Relaxed structures: P63/mmc Tl(10-11) on P63mc CdS(10-10)

4 cells of Tl(10-11) on 3 of CdS(10-10), with [1-210] along [0001]; the film is strained by −1.3% and −3.4% in the plane and +4.2% along its normal. The learned potential PET-MAD placed the film on the substrate, for up to three pairs of terminations. DFT then relaxed up to 6 Å on each side of the interface, with the rest of the substrate held and the rest of the film rigid, and the same atoms of each slab alone.

The interface (Cd36S36Tl40), relaxed in r2SCAN+rVV10:
112
Lattice="0 6.7608 0 -12.4477 0 0 0 0 48" pbc="T T F"
S -10.373 4.019 7.401
S -6.224 4.019 7.401
S -2.075 4.019 7.401
Cd -10.37 6.305 8.153
Cd -6.221 6.305 8.153
Cd -2.071 6.305 8.153
Cd -8.298 3.365 8.642
Cd -4.149 3.365 8.642
Cd 0 3.365 8.642
S -12.446 0.775 8.79
S -8.297 0.775 8.79
S -4.147 0.775 8.79
S -8.298 4.176 11.107
S -4.149 4.176 11.107
S 0 4.176 11.107
Cd -8.298 6.713 11.21
Cd -4.149 6.713 11.21
Cd 0 6.713 11.21
S -10.373 0.842 12.334
S -6.224 0.842 12.334
S -2.075 0.842 12.334
Cd -10.373 3.383 12.334
Cd -6.224 3.383 12.334
Cd -2.075 3.383 12.334
Cd -10.373 0.003 14.729
Cd -6.224 0.003 14.729
Cd -2.075 0.003 14.729
S -10.373 4.223 14.729
S -6.224 4.223 14.729
S -2.075 4.223 14.729
S -8.299 0.842 15.927
S -4.149 0.842 15.927
S 0 0.842 15.927
Cd -8.299 3.383 15.927
Cd -4.149 3.383 15.927
Cd 0 3.383 15.927
Cd -8.299 0.003 18.322
Cd -4.149 0.003 18.322
Cd 0 0.003 18.322
S -8.299 4.223 18.322
S -4.149 4.223 18.322
S 0 4.223 18.322
S -10.373 0.842 19.52
S -6.224 0.842 19.52
S -2.075 0.842 19.52
Cd -10.373 3.383 19.52
Cd -6.224 3.383 19.52
Cd -2.075 3.383 19.52
Cd -10.373 0.003 21.916
Cd -6.224 0.003 21.916
Cd -2.075 0.003 21.916
S -10.373 4.223 21.916
S -6.224 4.223 21.916
S -2.075 4.223 21.916
S -0.001 0.837 23.098
S -8.299 0.858 23.082
S -4.147 0.853 23.09
Cd -8.299 3.4 23.124
Cd -4.149 3.395 23.115
Cd 0 3.376 23.099
Cd -8.306 0.029 25.463
Cd -4.144 0.029 25.475
S -8.309 4.223 25.536
S -4.135 4.22 25.521
S -0.011 4.195 25.506
Cd -0.003 6.751 25.477
S -10.385 0.774 26.711
S -6.229 0.797 26.688
S -2.062 0.762 26.744
Cd -6.217 3.338 26.674
Cd -2.054 3.336 26.766
Cd -10.406 3.369 26.752
Tl -3.099 5.36 28.925
Tl -9.475 5.645 28.981
Tl -6.208 6.462 29.347
Tl -0.072 0.853 29.4
Tl -3.345 1.907 29.381
Tl -9.409 2.237 29.417
Tl -12.436 4.212 29.378
Tl -6.29 3.168 29.697
Tl -1.853 6.385 31.933
Tl -8.011 0.909 31.989
Tl -1.711 3.025 31.954
Tl -8.068 4.381 32.05
Tl -10.997 6.096 32.143
Tl -4.75 1.155 32.294
Tl -10.944 2.724 32.287
Tl -4.641 4.521 32.268
Tl -0.237 1.098 34.609
Tl -6.461 2.788 34.609
Tl -0.237 4.478 34.609
Tl -6.461 6.168 34.609
Tl -9.386 1.099 34.971
Tl -3.163 2.789 34.971
Tl -9.386 4.479 34.971
Tl -3.163 6.169 34.971
Tl -5.048 1.093 37.389
Tl -11.272 2.784 37.389
Tl -5.048 4.474 37.389
Tl -11.272 6.164 37.389
Tl -1.774 1.103 37.688
Tl -7.998 2.793 37.688
Tl -1.774 4.483 37.688
Tl -7.998 6.173 37.688
Tl -9.863 1.099 40.178
Tl -3.639 2.789 40.178
Tl -9.863 4.48 40.178
Tl -3.639 6.17 40.178
Tl -6.633 1.098 40.456
Tl -0.409 2.789 40.456
Tl -6.633 4.479 40.456
Tl -0.409 6.169 40.456

The strained slab of P63/mmc Tl(10-11) alone (Tl40), relaxed in r2SCAN+rVV10:
40
Lattice="0 6.7608 0 -12.4477 0 0 0 0 25.6" pbc="T T F"
Tl -3.286 1.183 7.231
Tl -9.511 2.611 7.239
Tl -3.292 4.565 7.239
Tl -9.513 5.991 7.234
Tl -12.441 1.037 7.579
Tl -6.217 2.792 7.583
Tl -12.444 4.417 7.574
Tl -6.22 6.173 7.575
Tl -8.09 1.043 9.929
Tl -1.87 2.792 9.927
Tl -8.093 4.424 9.928
Tl -1.867 6.171 9.926
Tl -4.772 1.079 10.309
Tl -11 2.793 10.31
Tl -4.777 4.461 10.314
Tl -10.997 6.174 10.309
Tl -0.424 1.095 12.622
Tl -6.648 2.785 12.622
Tl -0.424 4.475 12.622
Tl -6.648 6.166 12.622
Tl -9.573 1.096 12.983
Tl -3.35 2.786 12.983
Tl -9.573 4.476 12.983
Tl -3.35 6.166 12.983
Tl -5.235 1.091 15.402
Tl -11.459 2.781 15.402
Tl -5.235 4.471 15.402
Tl -11.459 6.161 15.402
Tl -1.962 1.1 15.701
Tl -8.185 2.79 15.701
Tl -1.962 4.48 15.701
Tl -8.185 6.17 15.701
Tl -10.05 1.097 18.191
Tl -3.826 2.787 18.191
Tl -10.05 4.477 18.191
Tl -3.826 6.167 18.191
Tl -6.82 1.096 18.469
Tl -0.596 2.786 18.469
Tl -6.82 4.476 18.469
Tl -0.596 6.166 18.469
